Relaxed surfaces of W5Ge3 (P4/nmm)

Miller indices refer to the conventional cell with roughly a = 3.2 Å, c = 23.2 Å. A slab's termination, or an adsorbate's site, needn't be the most stable one. Unless it was free, the lattice is the bulk crystal's, which may come from another functional.

A (001) slab (6 Ge and 10 W atoms), relaxed in r2SCAN with the first 9 atoms held:
16
Lattice="3.2408 0 0 0 3.2408 0 0 0 36.5986" pbc="T T F"
W 0.81 0.81 12.85
Ge 2.431 2.431 14.209
Ge 0.81 0.81 15.72
W 2.431 2.431 16.999
W 0.81 0.81 18.599
W 2.431 2.431 20.143
W 0.81 0.81 21.686
W 2.431 2.431 23.263
W 0.81 0.81 24.806
Ge 0.81 0.81 7.292
W 2.431 2.431 8.764
Ge 0.81 0.81 10.024
Ge 2.431 2.431 11.506
W 2.431 2.431 26.39
W 0.81 0.81 27.89
Ge 2.431 2.431 29.24

A (110) slab (30 Ge and 50 W atoms), relaxed in r2SCAN:
80
Lattice="4.5832 0 0 0 23.3697 0 0 0 23.9064" pbc="T T F"
Ge 2.292 6.462 7.044
Ge 0 16.908 7.044
Ge 0 8.299 7.13
Ge 0 10.903 7.142
Ge 2.292 12.467 7.142
Ge 2.292 15.071 7.13
W 2.292 9.609 7.42
W 0 13.761 7.42
W 2.292 3.797 7.522
W 0 5.249 7.53
W 2.292 18.121 7.53
W 0 19.572 7.522
W 2.292 0.788 7.56
W 0 2.284 7.554
W 2.292 21.085 7.554
W 0 22.581 7.56
Ge 0 6.828 9.563
Ge 2.292 8.231 9.55
W 0 9.617 9.645
Ge 2.292 10.982 9.56
Ge 0 12.387 9.56
W 2.292 13.753 9.645
Ge 0 15.138 9.55
Ge 2.292 16.542 9.563
W 0 0.786 9.727
W 2.292 2.336 9.724
W 0 3.902 9.716
W 2.292 5.474 9.669
W 0 17.896 9.669
W 2.292 19.467 9.716
W 0 21.034 9.724
W 2.292 22.584 9.727
W 2.292 0.796 11.953
W 0 2.338 11.953
W 2.292 3.933 11.953
W 0 5.512 11.953
Ge 2.292 6.804 11.953
Ge 0 8.265 11.953
W 2.292 9.614 11.953
Ge 0 10.966 11.953
Ge 2.292 12.404 11.953
W 0 13.756 11.953
Ge 2.292 15.104 11.953
Ge 0 16.566 11.953
W 2.292 17.858 11.953
W 0 19.437 11.953
W 2.292 21.032 11.953
W 0 22.574 11.953
W 0 0.786 14.179
W 2.292 2.336 14.182
W 0 3.902 14.191
W 2.292 5.474 14.238
W 0 17.896 14.238
W 2.292 19.467 14.191
W 0 21.034 14.182
W 2.292 22.584 14.179
Ge 0 6.828 14.344
W 0 9.617 14.261
Ge 2.292 10.982 14.346
Ge 0 12.387 14.346
W 2.292 13.753 14.261
Ge 2.292 16.542 14.344
Ge 2.292 8.231 14.356
Ge 0 15.138 14.356
W 2.292 0.788 16.346
W 0 22.581 16.346
W 0 2.284 16.352
W 2.292 3.797 16.384
W 0 5.249 16.377
W 2.292 18.121 16.377
W 0 19.572 16.384
W 2.292 21.085 16.352
W 2.292 9.609 16.487
W 0 13.761 16.487
Ge 0 8.299 16.777
Ge 0 10.903 16.764
Ge 2.292 12.467 16.764
Ge 2.292 15.071 16.777
Ge 2.292 6.462 16.862
Ge 0 16.908 16.862

A (112) slab (30 Ge and 50 W atoms), relaxed in r2SCAN:
80
Lattice="4.5832 0 0 0 23.8148 0 0 0 26.3348" pbc="T T F"
Ge 0 16.401 6.794
Ge 2.292 7.378 7.653
W 2.292 17.213 7.687
W 0 18.649 8.075
W 0 8.311 8.371
Ge 2.292 9.724 8.375
W 2.292 20.103 8.403
Ge 0 11.127 8.643
W 0 21.582 8.723
W 2.292 23.102 9.049
W 2.292 12.36 9.125
Ge 0 13.705 9.067
Ge 2.292 15.15 9.252
W 0 0.751 9.355
W 2.292 2.23 9.637
Ge 2.292 4.938 9.739
W 0 16.541 9.762
W 0 3.664 9.941
Ge 0 6.433 10.068
W 2.292 18.036 10.141
W 2.292 7.903 10.49
W 0 19.592 10.518
Ge 0 9.202 10.743
W 2.292 21.089 10.836
Ge 2.292 10.603 10.986
W 0 22.638 11.168
W 0 11.936 11.292
W 2.292 0.333 11.488
Ge 2.292 13.284 11.489
Ge 0 14.712 11.676
W 0 1.863 11.805
W 2.292 15.987 11.996
W 2.292 3.404 12.091
Ge 0 4.709 12.301
W 0 17.522 12.32
Ge 2.292 6.11 12.448
W 2.292 19.092 12.668
W 0 7.436 12.763
Ge 2.292 8.755 13.023
W 0 20.603 12.997
Ge 0 10.209 13.312
W 2.292 22.175 13.338
W 2.292 11.528 13.571
W 0 23.686 13.667
Ge 0 12.853 13.887
W 2.292 1.441 14.015
Ge 2.292 14.255 14.034
W 0 15.559 14.244
W 0 2.976 14.338
W 2.292 17.1 14.53
Ge 2.292 4.251 14.658
Ge 0 5.679 14.846
W 0 18.631 14.847
W 2.292 7.027 15.043
W 2.292 20.141 15.167
Ge 0 8.36 15.349
W 0 21.69 15.499
Ge 2.292 9.761 15.592
W 0 11.06 15.845
W 2.292 23.186 15.817
W 0 0.927 16.194
Ge 2.292 12.531 16.267
W 2.292 15.3 16.394
W 2.292 2.422 16.573
Ge 0 14.026 16.596
W 0 16.733 16.697
W 2.292 18.213 16.98
Ge 0 3.814 17.083
W 0 6.603 17.21
Ge 2.292 5.259 17.268
W 0 19.677 17.286
W 2.292 21.196 17.612
Ge 2.292 7.837 17.692
W 0 22.676 17.932
Ge 0 9.239 17.96
W 2.292 10.653 17.964
W 2.292 0.314 18.26
W 0 1.75 18.648
Ge 0 11.586 18.682
Ge 2.292 2.563 19.54

A (103) slab (24 Ge and 40 W atoms), relaxed in r2SCAN:
64
Lattice="3.2408 0 0 0 25.3114 0 0 0 26.4137" pbc="T T F"
Ge 0.81 5.967 7.516
Ge 2.431 10.444 7.529
Ge 0.81 14.884 7.624
W 2.431 1.081 7.772
W 2.431 19.498 8.204
W 0.81 24.507 8.519
W 2.431 4.118 8.691
W 0.81 8.612 8.663
W 2.431 13.058 8.703
W 0.81 17.585 8.799
W 2.431 22.421 9.305
Ge 2.431 6.741 9.482
Ge 0.81 11.179 9.515
W 0.81 2.061 9.556
Ge 2.431 15.653 9.648
W 0.81 20.369 10.082
W 2.431 25.294 10.54
Ge 0.81 4.752 10.601
Ge 2.431 9.231 10.609
Ge 0.81 13.647 10.661
W 2.431 18.241 10.93
W 0.81 23.237 11.341
W 2.431 2.903 11.658
W 0.81 7.333 11.66
W 2.431 11.763 11.702
W 0.81 16.19 11.758
W 2.431 21.143 12.186
W 0.81 0.832 12.556
Ge 2.431 5.472 12.688
Ge 0.81 9.895 12.702
Ge 2.431 14.358 12.758
W 0.81 19.091 12.992
W 2.431 24.062 13.421
Ge 0.81 3.485 13.655
Ge 2.431 7.947 13.712
Ge 0.81 12.37 13.726
W 2.431 17.01 13.857
W 0.81 22.011 14.228
W 2.431 1.653 14.655
W 0.81 6.079 14.712
W 2.431 10.509 14.754
W 0.81 14.939 14.755
W 2.431 19.917 15.072
W 0.81 24.913 15.484
Ge 2.431 4.195 15.752
Ge 0.81 8.611 15.805
Ge 2.431 13.091 15.813
W 0.81 17.86 15.874
W 2.431 22.785 16.332
Ge 0.81 2.189 16.766
Ge 2.431 6.663 16.899
Ge 0.81 11.101 16.932
W 2.431 15.781 16.858
W 0.81 20.733 17.109
W 2.431 0.258 17.615
W 0.81 4.785 17.71
W 0.81 13.724 17.723
W 2.431 9.23 17.751
W 2.431 18.647 17.895
W 0.81 23.656 18.21
W 0.81 16.761 18.641
Ge 2.431 2.958 18.79
Ge 0.81 7.398 18.885
Ge 2.431 11.875 18.898

A (111) slab (30 Ge and 50 W atoms), relaxed in r2SCAN:
80
Lattice="4.5832 0 0 2.2916 23.4817 0 0 0 26.0012" pbc="T T F"
Ge 4.583 12.751 6.991
W 2.292 13.761 7.593
Ge 4.583 15.152 7.556
Ge 2.292 16.63 7.64
W 4.583 17.857 8.144
W 2.292 19.289 8.248
W 4.583 20.801 8.416
Ge 2.292 6.05 8.611
W 2.292 22.284 8.557
W 2.292 0.372 8.684
W 4.583 1.869 8.808
W 2.292 3.374 8.909
W 4.583 4.837 9.034
Ge 4.583 8.032 8.969
Ge 4.583 10.619 9.278
W 2.292 9.324 9.42
Ge 2.292 11.997 9.404
W 4.583 13.443 9.791
Ge 2.292 14.748 9.925
Ge 4.583 16.141 10.096
W 2.292 17.472 10.278
W 4.583 19.015 10.443
W 2.292 20.57 10.581
W 4.583 22.111 10.716
W 4.583 0.194 10.847
W 2.292 1.736 10.973
W 4.583 3.3 11.091
W 2.292 4.882 11.175
Ge 4.583 6.249 11.188
Ge 2.292 7.664 11.348
W 4.583 9.052 11.599
Ge 2.292 10.395 11.742
Ge 4.583 11.785 11.849
W 2.292 13.136 12.112
Ge 4.583 14.459 12.272
Ge 2.292 15.927 12.434
W 4.583 17.22 12.552
W 2.292 18.786 12.682
W 4.583 20.372 12.809
W 2.292 21.907 12.934
W 2.292 0.009 13.067
W 4.583 1.544 13.192
W 2.292 3.13 13.32
W 4.583 4.696 13.449
Ge 2.292 5.99 13.567
Ge 4.583 7.458 13.73
W 2.292 8.781 13.889
Ge 4.583 10.132 14.152
Ge 2.292 11.521 14.259
W 4.583 12.864 14.402
Ge 2.292 14.252 14.654
Ge 4.583 15.667 14.813
W 2.292 17.034 14.826
W 4.583 18.617 14.91
W 2.292 20.18 15.028
W 4.583 21.723 15.154
W 2.292 23.287 15.285
W 2.292 1.346 15.42
W 4.583 2.901 15.558
W 2.292 4.444 15.723
Ge 4.583 5.775 15.905
Ge 2.292 7.169 16.076
W 4.583 8.474 16.21
Ge 2.292 9.919 16.597
W 2.292 12.592 16.581
Ge 4.583 11.298 16.723
Ge 4.583 13.885 17.032
W 4.583 17.08 16.967
W 2.292 18.542 17.093
W 4.583 20.047 17.193
W 2.292 21.545 17.317
Ge 2.292 15.866 17.39
W 4.583 23.114 17.444
W 4.583 1.115 17.586
W 2.292 2.627 17.754
W 4.583 4.059 17.857
Ge 2.292 5.286 18.362
Ge 4.583 6.764 18.446
W 2.292 8.156 18.408
Ge 4.583 9.165 19.011

A (001) slab (6 Ge and 10 W atoms), relaxed in r2SCAN:
16
Lattice="3.2408 0 0 0 3.2408 0 0 0 36.6535" pbc="T T F"
Ge 2.431 2.431 7.314
W 0.81 0.81 8.758
Ge 2.431 2.431 10.035
Ge 0.81 0.81 11.563
W 2.431 2.431 12.869
W 0.81 0.81 14.444
W 2.431 2.431 16
W 0.81 0.81 17.537
W 2.431 2.431 19.116
W 0.81 0.81 20.654
W 2.431 2.431 22.209
W 0.81 0.81 23.785
Ge 2.431 2.431 25.09
Ge 0.81 0.81 26.618
W 2.431 2.431 27.895
Ge 0.81 0.81 29.34

A (113) slab (30 Ge and 50 W atoms), relaxed in r2SCAN:
80
Lattice="4.5832 0 0 2.2916 24.3599 0 0 0 27.3462" pbc="T T F"
Ge 4.583 15.804 6.843
W 2.292 16.486 7.837
Ge 4.583 10.687 8.025
W 4.583 17.886 8.364
W 2.292 11.571 8.798
W 2.292 19.309 8.819
Ge 4.583 12.953 8.985
Ge 4.583 6.006 9.131
Ge 2.292 14.314 9.261
W 4.583 20.754 9.271
W 2.292 22.244 9.731
W 4.583 15.626 9.84
W 2.292 6.947 9.898
Ge 4.583 8.301 10.056
W 4.583 23.677 10.168
Ge 2.292 9.595 10.363
W 2.292 17.098 10.357
W 4.583 0.772 10.581
Ge 4.583 3.472 10.917
W 4.583 10.97 10.916
W 4.583 18.607 10.876
W 2.292 2.174 11.019
Ge 2.292 12.233 11.26
W 2.292 20.072 11.326
Ge 2.292 4.916 11.423
Ge 4.583 13.64 11.616
W 4.583 21.584 11.795
W 4.583 6.33 11.979
W 2.292 14.884 12.013
W 2.292 23.06 12.248
Ge 2.292 7.59 12.367
W 4.583 16.382 12.482
W 2.292 0.198 12.701
Ge 4.583 8.987 12.712
W 2.292 17.911 12.968
W 4.583 1.702 13.12
W 2.292 10.278 13.121
W 4.583 19.389 13.432
Ge 2.292 2.99 13.464
Ge 4.583 11.573 13.582
Ge 4.583 4.38 13.764
Ge 2.292 12.962 13.882
W 2.292 20.923 13.914
W 2.292 5.675 14.225
W 4.583 14.25 14.226
W 4.583 22.402 14.378
Ge 4.583 6.966 14.634
W 2.292 15.754 14.645
W 2.292 23.93 14.864
Ge 2.292 8.363 14.979
W 4.583 17.252 15.098
W 2.292 1.069 15.333
W 4.583 9.622 15.367
W 2.292 18.728 15.552
Ge 4.583 2.312 15.73
Ge 2.292 11.037 15.923
W 4.583 20.241 16.02
Ge 2.292 3.719 16.086
W 2.292 13.779 16.327
W 4.583 4.982 16.43
Ge 4.583 12.481 16.429
W 2.292 21.705 16.47
W 4.583 15.18 16.765
Ge 2.292 6.357 16.983
W 4.583 23.214 16.989
W 2.292 16.635 17.178
Ge 4.583 7.652 17.291
W 2.292 9.005 17.448
W 4.583 0.326 17.506
W 4.583 18.069 17.615
Ge 2.292 1.639 18.085
W 2.292 19.558 18.075
Ge 4.583 9.947 18.215
Ge 4.583 2.999 18.361
W 2.292 4.382 18.549
W 4.583 21.003 18.527
W 2.292 22.427 18.982
Ge 4.583 5.265 19.321
W 4.583 23.826 19.509
Ge 4.583 0.148 20.503

A (102) slab (24 Ge and 40 W atoms), relaxed in r2SCAN:
64
Lattice="3.2408 0 0 0 24.2519 0 0 0 27.7417" pbc="T T F"
Ge 0.81 13.499 7.654
W 2.431 18.086 7.669
Ge 2.431 9.091 8.06
Ge 0.81 4.644 8.549
W 0.81 16.268 8.475
W 2.431 21.002 8.502
W 2.431 11.811 8.933
W 2.431 24.055 9.346
W 0.81 7.401 9.392
W 0.81 19.191 9.443
Ge 2.431 14.482 9.594
W 2.431 2.922 9.908
Ge 0.81 10.04 9.951
W 0.81 22.212 10.262
Ge 2.431 5.632 10.411
W 2.431 17.183 10.536
Ge 0.81 12.616 10.814
W 0.81 0.987 11.015
Ge 2.431 8.237 11.256
W 2.431 20.218 11.435
W 0.81 15.259 11.62
Ge 0.81 3.781 11.738
W 2.431 10.873 12.065
W 2.431 23.279 12.248
W 0.81 6.472 12.506
W 0.81 18.285 12.471
Ge 2.431 13.563 12.816
W 2.431 2.074 13.005
Ge 0.81 9.137 13.265
W 0.81 21.353 13.307
W 2.431 16.324 13.606
Ge 2.431 4.743 13.734
Ge 0.81 11.713 14.007
W 0.81 0.133 14.136
W 2.431 19.355 14.435
Ge 2.431 7.32 14.477
W 0.81 14.383 14.737
Ge 0.81 2.894 14.926
W 2.431 9.985 15.236
W 2.431 22.423 15.271
W 0.81 17.429 15.494
W 0.81 5.584 15.677
Ge 2.431 12.676 16.004
W 2.431 1.198 16.122
W 0.81 20.49 16.307
Ge 0.81 8.22 16.485
W 2.431 15.47 16.726
Ge 2.431 3.84 16.928
W 0.81 23.526 17.205
Ge 0.81 10.825 17.331
W 2.431 18.497 17.48
Ge 2.431 6.416 17.791
W 0.81 13.534 17.834
Ge 0.81 1.974 18.148
W 2.431 9.056 18.349
W 2.431 21.517 18.299
W 0.81 16.653 18.396
W 0.81 4.645 18.809
Ge 2.431 11.812 19.192
W 0.81 19.707 19.24
W 2.431 0.188 19.267
Ge 0.81 7.365 19.681
Ge 2.431 2.958 20.087
W 0.81 22.623 20.073

A (108) slab (30 Ge and 50 W atoms), relaxed in r2SCAN with the first 16 atoms held:
80
Lattice="3.2408 0 0 0 34.9045 0 0 0 23.9594" pbc="T T F"
W 0.81 6.564 11.71
Ge 0.81 2.289 11.807
Ge 2.431 4.505 11.845
W 2.431 8.839 11.813
W 2.431 0.176 11.883
W 0.81 11.077 11.875
W 2.431 13.313 11.936
W 0.81 15.573 12.023
Ge 2.431 30.806 11.981
Ge 0.81 32.985 11.978
W 2.431 17.81 12.084
W 0.81 20.047 12.146
Ge 0.81 24.382 12.115
W 0.81 28.71 12.077
W 2.431 22.322 12.25
Ge 2.431 26.597 12.152
Ge 0.81 3.088 7.431
Ge 0.81 7.131 7.434
Ge 2.431 9.508 7.356
Ge 2.431 0.715 7.539
W 0.81 11.573 7.515
W 2.431 13.643 7.552
Ge 2.431 31.517 7.61
W 2.431 5.152 7.704
W 0.81 15.837 7.669
W 2.431 18.039 7.713
Ge 0.81 29.083 7.673
W 0.81 20.259 7.812
W 2.431 22.514 7.863
W 0.81 24.75 7.914
W 0.81 33.612 7.873
W 2.431 26.93 8.016
W 0.81 9.008 9.494
W 2.431 2.614 9.638
Ge 0.81 4.731 9.649
Ge 2.431 6.957 9.634
W 2.431 11.248 9.613
Ge 0.81 0.533 9.727
W 0.81 13.503 9.746
W 2.431 15.706 9.806
W 0.81 31.102 9.831
Ge 2.431 33.22 9.818
W 0.81 17.95 9.872
W 2.431 20.171 9.937
Ge 2.431 29.018 9.879
W 0.81 22.416 9.998
Ge 0.81 26.797 9.992
W 2.431 24.674 10.081
W 0.81 4.213 13.878
Ge 2.431 2.089 13.967
W 2.431 6.47 13.961
W 0.81 8.715 14.023
W 2.431 10.936 14.087
Ge 0.81 30.57 14.142
W 2.431 32.689 14.129
Ge 0.81 34.772 14.081
W 0.81 13.18 14.154
W 2.431 15.383 14.213
Ge 2.431 28.354 14.232
W 0.81 17.638 14.346
Ge 0.81 21.929 14.325
Ge 2.431 24.155 14.311
W 0.81 26.272 14.322
W 2.431 19.878 14.466
W 0.81 1.956 15.943
W 2.431 4.136 16.045
W 0.81 6.372 16.097
W 2.431 8.627 16.147
W 2.431 30.178 16.086
W 0.81 10.847 16.246
W 2.431 13.05 16.29
W 0.81 23.735 16.256
Ge 0.81 32.274 16.349
Ge 2.431 34.708 16.286
W 0.81 15.243 16.407
W 2.431 17.313 16.444
Ge 0.81 28.171 16.42
Ge 2.431 21.755 16.525
Ge 2.431 25.799 16.529
Ge 0.81 19.378 16.604

A (104) slab (24 Ge and 40 W atoms), relaxed in r2SCAN:
64
Lattice="3.2408 0 0 0 26.7243 0 0 0 28.4187" pbc="T T F"
W 2.431 16.013 7.639
W 0.81 14.096 7.973
Ge 2.431 12.054 8.463
Ge 2.431 5.373 8.805
W 2.431 18.574 9.232
Ge 0.81 9.573 9.309
W 0.81 3.505 9.747
W 0.81 16.583 9.657
W 2.431 14.344 10.138
Ge 2.431 1.457 10.199
W 2.431 7.747 10.224
W 0.81 12.119 10.605
W 2.431 21.261 10.804
Ge 0.81 5.818 10.881
Ge 0.81 25.897 11.025
W 0.81 19.237 11.232
Ge 2.431 10.206 11.409
Ge 2.431 3.744 11.73
W 2.431 17.013 11.841
W 2.431 23.974 12.035
Ge 0.81 8.129 12.243
W 0.81 14.861 12.297
W 0.81 1.723 12.423
W 2.431 12.674 12.833
W 0.81 21.901 12.75
W 2.431 6.164 13.104
Ge 2.431 26.473 13.153
W 2.431 19.739 13.436
W 0.81 10.545 13.503
Ge 0.81 4.198 13.884
W 0.81 17.619 13.941
Ge 0.81 24.41 14.03
Ge 2.431 8.602 14.389
Ge 2.431 2.09 14.534
W 2.431 15.393 14.478
W 2.431 22.468 14.915
W 0.81 13.273 14.983
W 0.81 0.124 15.315
Ge 0.81 6.539 15.266
W 0.81 20.338 15.585
W 2.431 11.111 15.668
W 2.431 4.565 15.996
W 2.431 18.151 16.122
Ge 2.431 24.883 16.176
W 0.81 9.038 16.384
W 0.81 15.999 16.578
Ge 0.81 2.543 16.689
Ge 0.81 22.807 17.01
W 2.431 13.775 17.186
Ge 2.431 7.115 17.394
Ge 2.431 0.47 17.538
W 0.81 11.751 17.615
W 2.431 20.893 17.814
Ge 0.81 4.831 18.22
W 0.81 25.265 18.195
W 0.81 18.668 18.281
W 2.431 2.783 18.672
W 2.431 16.429 18.762
Ge 2.431 23.439 19.11
W 0.81 14.438 19.186
Ge 0.81 0.915 19.614
Ge 0.81 20.958 19.956
W 2.431 18.916 20.446
W 0.81 16.999 20.78

A (106) slab (30 Ge and 50 W atoms), relaxed in r2SCAN:
80
Lattice="3.2408 0 0 0 30.4014 0 0 0 28.9332" pbc="T T F"
W 2.431 13.743 7.779
W 0.81 15.761 7.85
Ge 2.431 9.547 7.914
W 0.81 11.644 7.944
Ge 0.81 7.032 8.256
W 2.431 5.09 8.805
Ge 0.81 2.982 8.858
Ge 2.431 0.551 9.412
W 2.431 15.958 9.871
W 2.431 11.492 10.024
W 0.81 13.746 10.002
W 0.81 18.183 9.952
W 0.81 9.215 10.072
W 0.81 29.029 10.108
Ge 2.431 26.918 10.226
Ge 2.431 7.166 10.443
Ge 0.81 4.928 10.784
Ge 0.81 24.565 10.757
W 2.431 2.804 11.112
W 2.431 22.511 11.436
Ge 0.81 0.744 11.594
W 0.81 20.379 11.595
W 2.431 18.201 11.965
W 0.81 16.002 12.14
Ge 2.431 28.956 12.107
W 2.431 13.78 12.2
W 2.431 9.317 12.344
W 0.81 11.56 12.271
W 0.81 26.852 12.475
W 0.81 7.07 12.556
Ge 2.431 24.788 12.934
Ge 2.431 5.015 12.971
Ge 0.81 2.818 13.276
Ge 0.81 22.625 13.444
W 2.431 0.742 13.809
W 2.431 20.585 13.899
W 0.81 18.352 14.159
W 2.431 16.116 14.339
Ge 0.81 29.076 14.305
W 0.81 13.905 14.442
W 2.431 11.659 14.491
W 0.81 9.448 14.594
Ge 2.431 26.89 14.628
W 2.431 7.212 14.774
W 0.81 4.979 15.034
W 0.81 24.822 15.124
Ge 2.431 2.94 15.489
Ge 2.431 22.747 15.657
Ge 0.81 0.776 15.999
Ge 0.81 20.549 15.962
W 2.431 18.494 16.377
W 2.431 29.114 16.458
W 0.81 16.248 16.589
W 0.81 11.785 16.733
W 2.431 14.004 16.663
W 2.431 9.562 16.793
Ge 0.81 27.01 16.826
W 0.81 7.364 16.968
W 2.431 5.186 17.338
Ge 2.431 24.821 17.339
W 0.81 3.053 17.497
W 0.81 22.761 17.821
Ge 2.431 20.637 18.149
Ge 2.431 0.999 18.176
Ge 0.81 18.398 18.49
Ge 0.81 29.048 18.707
W 2.431 26.937 18.825
W 2.431 11.818 18.931
W 0.81 14.072 18.909
W 2.431 16.35 18.861
W 2.431 7.381 18.982
W 0.81 9.606 19.062
Ge 0.81 25.013 19.521
W 0.81 20.475 20.128
Ge 2.431 22.582 20.075
Ge 2.431 18.533 20.678
W 2.431 13.921 20.989
Ge 0.81 16.018 21.019
W 2.431 9.804 21.083
W 0.81 11.821 21.154

A (105) slab (24 Ge and 40 W atoms), relaxed in r2SCAN:
64
Lattice="3.2408 0 0 0 28.4379 0 0 0 24.975" pbc="T T F"
Ge 2.431 11.381 7.29
Ge 2.431 18.221 7.577
W 0.81 20.351 7.614
W 0.81 2.506 7.845
W 2.431 0.454 8.124
W 0.81 9.429 8.069
Ge 0.81 15.555 8.195
Ge 2.431 7.342 8.334
W 0.81 26.766 8.61
Ge 0.81 5.081 8.7
W 2.431 13.632 8.913
W 2.431 24.609 8.868
W 0.81 22.475 9.154
Ge 0.81 11.641 9.398
W 2.431 20.225 9.574
W 0.81 17.966 9.747
W 2.431 2.992 9.805
Ge 2.431 9.492 10.068
W 0.81 0.829 10.32
Ge 2.431 15.972 10.346
W 0.81 7.417 10.593
W 2.431 27.103 10.72
Ge 0.81 13.807 10.961
W 0.81 24.927 11.05
Ge 2.431 5.385 11.091
W 2.431 22.718 11.376
W 2.431 11.775 11.643
W 0.81 20.535 11.753
Ge 0.81 3.267 11.868
W 2.431 18.314 12.022
Ge 0.81 9.76 12.259
W 2.431 1.236 12.513
W 0.81 16.123 12.462
Ge 2.431 7.598 12.716
W 0.81 27.481 12.953
Ge 2.431 14.091 13.107
W 2.431 25.261 13.222
W 0.81 5.583 13.332
W 0.81 23.078 13.599
Ge 0.81 11.973 13.884
W 2.431 20.869 13.925
Ge 2.431 3.551 14.014
W 0.81 18.693 14.255
W 2.431 9.941 14.382
Ge 0.81 1.386 14.629
W 2.431 16.529 14.655
Ge 0.81 7.866 14.907
W 0.81 14.366 15.17
W 2.431 27.83 15.228
W 0.81 25.571 15.401
Ge 2.431 5.717 15.577
W 2.431 23.321 15.821
W 0.81 3.726 16.062
W 0.81 21.187 16.107
Ge 2.431 12.277 16.275
W 2.431 19.03 16.365
Ge 0.81 10.016 16.641
Ge 2.431 1.803 16.78
W 2.431 7.929 16.906
W 0.81 16.904 16.851
W 2.431 14.852 17.13
W 2.431 25.445 17.361
Ge 0.81 27.575 17.398
Ge 0.81 5.978 17.685
